Relaxed point defects in Ba2Sn2Bi (Cmmm)

Each is one defect in a periodic cell, named by the atoms that it adds and removes. Nearby atoms may have rearranged, and its site needn't be the most stable one. Unless it was free, the lattice is the bulk crystal's, which may come from another functional.

One Bi vacancy (Ba20Bi9Sn20), relaxed in r2SCAN+rVV10:
49
Lattice="0 0 9.6293 -11.764 -7.9846 0 11.764 -7.9846 0" pbc="T T T"
Ba -2.368 -9.879 0.014
Ba 2.353 -9.881 0.008
Ba 7.073 -9.879 0.014
Ba -2.368 -6.09 0.014
Ba 2.353 -6.088 0.008
Ba 7.073 -6.09 0.014
Sn 2.353 -12.897 2.407
Sn -2.332 -12.78 2.407
Sn -4.727 -11.174 2.407
Sn 0.042 -11.155 2.407
Sn 4.663 -11.155 2.407
Bi -4.831 -7.985 2.407
Bi -0.021 -7.985 2.407
Bi 4.727 -7.985 2.407
Bi 9.537 -7.985 2.407
Sn -4.727 -4.795 2.407
Sn 0.042 -4.814 2.407
Sn 4.663 -4.814 2.407
Sn -2.332 -3.19 2.407
Sn 2.353 -3.072 2.407
Ba -2.368 -9.879 4.801
Ba 2.353 -9.881 4.806
Ba 7.073 -9.879 4.801
Ba -2.368 -6.09 4.801
Ba 2.353 -6.088 4.806
Ba 7.073 -6.09 4.801
Ba -0.028 -14.013 4.859
Ba -7.03 -9.941 4.859
Ba -7.03 -6.028 4.859
Ba -0.028 -1.957 4.859
Sn -2.356 -12.791 7.222
Sn 2.353 -12.768 7.222
Sn -4.702 -11.163 7.222
Sn -0.008 -11.131 7.222
Sn 4.714 -11.131 7.222
Bi -9.411 -7.985 7.222
Bi -4.701 -7.985 7.222
Bi -0.012 -7.985 7.222
Bi 4.718 -7.985 7.222
Bi 9.407 -7.985 7.222
Sn -4.702 -4.806 7.222
Sn -0.008 -4.838 7.222
Sn 4.714 -4.838 7.222
Sn -2.356 -3.178 7.222
Sn 2.353 -3.202 7.222
Ba -0.028 -14.013 9.585
Ba -7.03 -9.941 9.585
Ba -7.03 -6.028 9.585
Ba -0.028 -1.957 9.585
